Relaxed structures: I4mm BaSrTi2O6(100) [perovskite (110)] on P42/mnm SnO2(100)

1 cell of BaSrTi2O6(100) on 3 of SnO2(100), with [010] along [01-1]; the film is strained by +4.2% and −0.8% in the plane and +0.0% along its normal. The learned potential PET-MAD placed the film on the substrate, for up to three pairs of terminations. DFT then relaxed up to 6 Å on each side of the interface, with the rest of the substrate held and the rest of the film rigid, and the same atoms of each slab alone.

The strained slab of I4mm BaSrTi2O6(100) [perovskite (110)] alone (7 Ba, 42 O, 7 Sr and 14 Ti atoms), relaxed in r2SCAN+rVV10:
70
Lattice="3.2048 4.7519 0 -6.4097 4.7519 0 0 0 32" pbc="T T F"
O -0.637 1.388 6.58
O -2.599 6.001 6.566
Ba -1.64 3.692 7.49
Ti 1.749 5.103 7.709
Sr -4.832 6.032 7.721
O -0.021 6.04 7.663
Ti -1.796 7.029 7.719
O -3.235 8.427 7.674
O 0.689 3.454 8.876
O -3.933 3.851 8.868
O -0.924 1.186 9.222
O -2.328 6.13 9.21
Ti -0.045 2.623 10.384
O -1.624 3.614 10.386
Ti -3.295 4.894 10.429
O -4.812 5.992 10.43
Sr -0.034 6.115 10.449
Ba -3.247 8.435 10.435
O 0.774 3.647 11.739
O -4.039 3.568 11.755
O -2.459 5.953 11.844
O -0.803 1.255 11.877
Ba -1.636 3.713 13.193
Ti 1.57 4.989 13.194
O -0.014 5.963 13.187
Sr -4.845 6.153 13.196
Ti -1.636 7.357 13.195
O -3.239 8.306 13.19
O -0.836 1.214 14.563
O -4.045 3.576 14.573
O 0.764 3.578 14.594
O -2.434 5.966 14.604
Ti -0.034 2.605 15.984
O -1.637 3.554 15.98
Ti -3.237 4.989 15.984
O -4.821 5.963 15.977
Sr -0.038 6.153 15.985
Ba -3.238 8.465 15.983
O -0.832 1.215 17.394
O -4.043 3.578 17.383
O 0.762 3.576 17.363
O -2.438 5.966 17.353
Ba -1.636 3.713 18.772
Ti 1.57 4.989 18.773
O -0.014 5.963 18.766
Sr -4.845 6.153 18.775
Ti -1.636 7.357 18.773
O -3.239 8.306 18.769
O -0.836 1.214 20.142
O -4.045 3.576 20.152
O 0.764 3.578 20.172
O -2.434 5.966 20.183
O -1.643 3.534 21.549
Ba -3.239 8.473 21.515
Ti -0.095 2.551 21.555
Ti -3.228 4.991 21.583
O -4.801 6.015 21.567
Sr -0.066 6.138 21.554
O -4.048 3.555 22.777
O 0.751 3.838 22.788
O -2.47 5.856 23.036
O -0.654 1.415 23.155
Ti 1.418 4.712 24.243
O -3.242 8.299 24.232
Sr -4.791 6.167 24.291
Ti -1.492 7.56 24.283
O -0.001 6.091 24.369
Ba -1.612 3.68 24.493
O 0.809 3.601 25.449
O -4.027 3.957 25.414
